Relaxed structures from a DFT study of Al vacancy in Al2Ti (Cmmm)

They can include metastable forms and reference structures, such as a clean host or a free molecule. Learned potentials proposed many of the starting structures, and made any amorphous part.

A periodic cell (Al63Ti32), relaxed in r2SCAN:
95
Lattice="-7.8275 0 7.9828 -7.8275 0 -7.9828 7.8275 -12.0748 0" pbc="T T T"
Al -1.957 -9.993 -5.99
Al -3.914 -8.125 -5.987
Al -1.957 -6.038 -5.989
Al -3.916 -3.953 -5.984
Al -5.87 -2.078 -5.985
Al -7.827 -0.001 -5.987
Ti -3.909 -10.187 -3.986
Ti -0.006 -10.188 -3.986
Ti -5.871 -7.927 -3.992
Ti -1.957 -7.932 -3.989
Al -3.913 -6.038 -3.992
Al -0.002 -6.038 -3.992
Ti -5.871 -4.149 -3.992
Ti -1.957 -4.144 -3.995
Ti -7.833 -1.889 -3.986
Ti -3.91 -1.889 -3.998
Al -9.785 -0.001 -3.993
Al -5.871 -0.001 -3.992
Al -5.87 -9.998 -1.999
Al -1.957 -9.999 -1.976
Al 1.955 -9.998 -2
Al -7.828 -8.125 -1.997
Al -3.916 -8.123 -2
Al 0.002 -8.123 -2
Al -5.871 -6.038 -1.999
Al -1.957 -6.038 -1.995
Al -7.826 -3.953 -2
Al -3.914 -3.951 -1.998
Al -0.001 -3.951 -1.998
Al -9.785 -2.078 -1.976
Al -5.872 -2.079 -1.999
Al -1.957 -2.083 -1.994
Al -11.687 -0.001 -1.957
Al -7.883 -0.002 -1.956
Al -3.915 -0.001 -1.998
Ti -7.816 -10.19 -0.001
Ti -3.935 -10.165 -0.001
Ti 0.02 -10.165 -0.001
Ti 3.901 -10.191 -0.001
Ti -1.957 -7.953 0
Ti -9.785 -7.928 -0.001
Ti -5.87 -7.924 -0.001
Ti 1.955 -7.925 0
Al -7.829 -6.036 -0.001
Al -3.912 -6.04 -0.001
Al -0.003 -6.04 -0.001
Ti -5.871 -4.152 -0.001
Ti 1.957 -4.152 -0.001
Ti -9.785 -4.124 -0.001
Ti -1.957 -4.147 -0.001
Ti -11.762 -1.912 -0.001
Ti -7.807 -1.913 0
Ti -3.926 -1.885 0
Ti 0.011 -1.885 -0.001
Al -13.677 -0.001 -0.001
Al -5.893 -0.001 -0.001
Al -1.957 -0.001 -0.001
Al -5.87 -9.998 1.998
Al -1.957 -9.999 1.975
Al 1.955 -9.998 1.998
Al -7.828 -8.125 1.996
Al -3.916 -8.123 1.998
Al 0.002 -8.123 1.999
Al -5.871 -6.038 1.997
Al -1.957 -6.038 1.994
Al 1.956 -6.038 1.998
Al -7.826 -3.953 1.998
Al -3.914 -3.951 1.996
Al -0.001 -3.951 1.996
Al -9.785 -2.077 1.975
Al -5.872 -2.078 1.998
Al -1.957 -2.083 1.993
Al -11.687 -0.001 1.955
Al -7.883 -0.001 1.955
Al -3.915 0 1.996
Ti -3.909 -10.188 3.985
Ti -0.005 -10.187 3.984
Ti -5.871 -7.927 3.991
Ti -1.958 -7.932 3.988
Al -3.913 -6.038 3.991
Al -0.002 -6.038 3.991
Ti -5.871 -4.149 3.991
Ti -1.957 -4.144 3.994
Ti -7.833 -1.888 3.985
Ti -3.909 -1.888 3.997
Al -9.785 -0.001 3.992
Al -5.871 -0.001 3.991
Al -1.957 -9.993 5.989
Al -3.914 -8.125 5.985
Al -5.871 -6.038 5.984
Al -1.958 -6.038 5.988
Al -3.917 -3.953 5.983
Al -5.87 -2.078 5.983
Al -7.827 0 5.985
Al -3.913 -6.036 7.982

A periodic cell (Al63Ti32), relaxed in r2SCAN:
95
Lattice="-7.8275 0 7.9828 -7.8275 0 -7.9828 7.8275 -12.0748 0" pbc="T T T"
Al -0.013 -12.073 -5.988
Al -1.961 -9.995 -5.989
Al -3.915 -8.129 -5.988
Al -1.96 -6.041 -5.988
Al -3.915 -3.935 -5.988
Al -5.84 -2.064 -5.989
Ti -3.914 -10.188 -3.972
Ti 0.008 -10.187 -4.001
Ti -5.876 -7.931 -3.994
Ti -1.953 -7.931 -3.994
Al -3.915 -6.042 -3.995
Al -0.001 -6.036 -3.992
Ti -5.866 -4.149 -3.986
Ti -1.964 -4.149 -3.986
Ti -7.819 -1.886 -4.001
Ti -3.915 -1.938 -3.994
Al -9.784 0.001 -3.986
Al -5.836 0.001 -4.046
Al 0 -12.073 -1.997
Al -5.876 -9.992 -1.993
Al -1.953 -9.992 -1.993
Al 1.952 -9.992 -2.001
Al -7.828 -8.123 -1.996
Al -3.914 -8.111 -2.005
Al -0.001 -8.123 -1.997
Al -9.782 -6.036 -1.997
Al -5.874 -6.036 -1.997
Al -1.955 -6.036 -1.997
Al 1.953 -6.036 -1.997
Al -7.828 -3.95 -1.996
Al -3.914 -3.961 -1.988
Al -0.001 -3.95 -1.996
Al -9.781 -2.081 -1.994
Al -5.875 -2.081 -2.001
Al -1.954 -2.081 -2.001
Al -11.742 0.001 -1.958
Al -3.914 0.001 -2.037
Ti -7.82 -10.187 0.007
Ti -0.01 -10.187 0.007
Ti 3.913 -10.188 -0.021
Ti -3.914 -10.136 0
Ti -9.78 -7.931 0
Ti -5.865 -7.924 -0.007
Ti -1.964 -7.924 -0.007
Ti 1.951 -7.931 0
Al -7.828 -6.036 -0.001
Al -3.914 -6.031 0.001
Al -0.001 -6.036 -0.001
Al 3.913 -6.041 0.002
Ti -9.791 -4.149 -0.007
Ti -5.876 -4.141 0.001
Ti -1.953 -4.142 0
Ti 1.962 -4.149 -0.007
Ti -11.742 -1.938 -0.001
Ti -7.838 -1.886 0.007
Ti -3.914 -1.884 -0.021
Ti 0.009 -1.886 0.007
Al -5.872 0.001 -0.007
Al -1.957 0.001 -0.008
Al -13.663 0.001 0.052
Al -9.82 0.001 0.051
Al 3.913 -12.073 1.994
Al -5.84 -10.009 1.994
Al -1.988 -10.009 1.994
Al 1.96 -9.995 1.995
Al -7.817 -8.132 1.995
Al -3.915 -8.137 1.995
Al -0.012 -8.132 1.995
Al -5.868 -6.032 1.995
Al -1.961 -6.032 1.995
Al 1.958 -6.041 1.995
Al -7.839 -3.94 1.995
Al -3.914 -3.943 1.995
Al 0.01 -3.94 1.995
Al -9.816 -2.064 1.994
Al -5.868 -2.077 1.994
Al -1.961 -2.077 1.994
Al -7.816 0.001 1.995
Al -9.821 0.001 3.937
Ti -0.01 -10.187 3.982
Ti -3.914 -10.135 3.988
Ti -5.865 -7.923 3.997
Ti -1.964 -7.923 3.997
Al -3.915 -6.031 3.988
Al -0.001 -6.036 3.991
Ti -5.876 -4.141 3.989
Ti -1.953 -4.141 3.989
Ti -7.837 -1.886 3.982
Ti -3.914 -1.884 4.01
Al -5.872 0.001 3.996
Al -0.001 -12.073 5.986
Al -1.954 -9.992 5.981
Al -3.915 -8.111 5.995
Al -3.914 -3.961 5.978
Al -5.876 -2.081 5.989

A periodic cell (Al63Ti32), relaxed in r2SCAN:
95
Lattice="-7.8275 0 7.9828 -7.8275 0 -7.9828 7.8275 -12.0748 0" pbc="T T T"
Al -3.911 -6.033 -7.978
Al -1.957 -9.995 -5.988
Al -3.914 -8.123 -5.988
Al -5.856 -6.03 -5.988
Al -3.876 -3.916 -5.988
Al -5.859 -2.076 -5.988
Al -7.83 0.001 -5.988
Al 1.957 -12.072 -3.994
Ti -3.912 -10.184 -3.993
Ti -0.003 -10.184 -3.993
Ti -5.871 -7.93 -3.994
Ti -1.957 -7.929 -3.995
Al -3.911 -6.033 -3.998
Ti -5.866 -4.143 -3.996
Ti -1.957 -4.133 -3.989
Ti -7.825 -1.891 -3.987
Ti -3.943 -1.904 -3.981
Al -9.785 -0.001 -3.99
Al -3.912 -12.072 -1.993
Al -0.003 -12.072 -1.993
Al 3.916 -12.072 -2
Al -5.871 -9.992 -1.996
Al -1.957 -10.002 -1.991
Al 1.956 -9.992 -1.996
Al -7.828 -8.123 -1.996
Al -3.914 -8.123 -1.997
Al -0.001 -8.123 -1.997
Al -5.871 -6.038 -1.997
Al -1.957 -6.037 -1.999
Al 1.956 -6.038 -1.996
Al -7.825 -3.952 -1.998
Al -3.917 -3.952 -1.995
Al 0.002 -3.952 -1.995
Al -9.785 -2.08 -1.972
Al -5.871 -2.08 -1.997
Al -1.957 -2.08 -2.021
Al -5.871 -12.072 0.001
Al 1.956 -12.072 0.001
Ti -7.831 -10.184 0
Ti -3.906 -10.187 0.003
Ti -0.009 -10.187 0.003
Ti 3.916 -10.184 0
Ti -9.785 -7.929 0.002
Ti -5.871 -7.93 0.001
Ti -1.957 -7.927 -0.002
Ti 1.956 -7.93 0.001
Al -7.831 -6.033 0.005
Al -3.917 -6.035 0.001
Al 0.002 -6.035 0.001
Ti -9.785 -4.133 -0.004
Ti -5.876 -4.143 0.003
Ti -1.957 -4.142 -0.007
Ti 1.961 -4.143 0.003
Ti -11.77 -1.904 -0.012
Ti -7.799 -1.904 -0.012
Ti -3.917 -1.891 -0.006
Ti 0.003 -1.891 -0.006
Al -9.785 -0.046 0.019
Al -1.957 -0.001 -0.003
Al -5.863 -10.003 1.995
Al -1.957 -9.992 1.995
Al 1.948 -10.003 1.995
Al -7.828 -8.123 1.995
Al -3.914 -8.119 1.995
Al 0 -8.119 1.995
Al -9.785 -6.025 1.995
Al -5.886 -6.03 1.995
Al -1.957 -6.032 1.995
Al -3.914 -3.951 1.995
Al -0.001 -3.951 1.995
Al -7.866 -3.916 1.995
Al -5.883 -2.076 1.995
Al -1.957 -2.082 1.995
Al -11.722 -0.028 1.995
Al -7.847 -0.028 1.995
Al -3.912 0.001 1.995
Al 1.956 -12.072 3.989
Ti -3.906 -10.187 3.987
Ti -0.009 -10.187 3.987
Ti -5.871 -7.93 3.989
Ti -1.957 -7.927 3.992
Al -7.831 -6.033 3.985
Al -3.917 -6.035 3.989
Al 0.002 -6.035 3.989
Ti -5.876 -4.143 3.987
Ti -1.957 -4.142 3.997
Ti -7.799 -1.904 4.002
Ti -3.917 -1.891 3.995
Al -9.785 -0.046 3.97
Al -0.003 -12.072 5.983
Al -1.957 -10.002 5.981
Al -3.914 -8.123 5.986
Al -1.957 -6.037 5.988
Al -3.917 -3.952 5.985
Al -5.871 -2.08 5.986
